Sr2AlGa3S4Se4 (Pm)

This crystal was derived from SrGa2S2Se2 (Cccm; itself a constructed crystal) by replacing 25% of the Ga by Al in an ordered pattern.

How was it computed?
Structure relaxed by r2SCAN in our DFT code. Also run on that structure: the hybrid HSE06 (VASP). Relaxed separately: PBEsol (our DFT code).

Computing times, on virtual CPUs of a shared AMD EPYC server
Method | k-points | One run
r2SCAN (our DFT code) | 5×5×3 | 3 min on 1 CPU
PBEsol (our DFT code) | 5×5×3 | 2.2 min on 1 CPU
r2SCAN+D4 (our DFT code) | 5×5×3 | 2.6 min on 1 CPU
HSE06 (VASP) | 3×3×1 | not given
One run is the wall time to compute the 14-atom cell from scratch, at fixed geometry with those k-points, plus any analysis of its bands, orbitals and charges, which differs between methods.

The formation energy's elemental references include the S8 molecule.

Where are the atoms?
The crystal is monoclinic (Pm). Its primitive cell in POSCAR format:
Sr2AlGa3S4Se4
1.0
3.069 -5.3701 0
3.079 5.3759 0
0 0 10.8266
S Al Ga Se Sr
4 1 3 4 2
Direct
0.1371 0.3191 0
0.8575 0.6794 0
0.3169 0.1377 0.5
0.6828 0.8593 0.5
0.7463 0.2722 0
0.2575 0.7329 0
0.2697 0.7412 0.5
0.7301 0.256 0.5
0.9999 0.4984 0.3314
0.9999 0.4984 0.6686
0.5019 0.0045 0.1678
0.5019 0.0045 0.8322
0.9993 0.998 0.2502
0.9993 0.998 0.7498

What does the calculation predict?
Band gap (eV): r2SCAN gives 2.87, HSE06 gives 3.52, PBEsol gives 2.35
Formation energy (eV/atom): r2SCAN gives −1.379, PBEsol gives −1.185
Volume per atom (Å³): r2SCAN gives 25.55, PBEsol gives 24.56
Mean static permittivity: r2SCAN gives 9.2, PBEsol gives 10.0
Bulk modulus (GPa): PBEsol gives 37
Harmonic-mean electron mass (m_e): r2SCAN gives 0.501, PBEsol gives 0.474

In r2SCAN the gap is indirect; the valence edge is mainly Se p and S p.

What is known of its stability?
At 0 K, r2SCAN finds no imaginary vibration at the zone centre.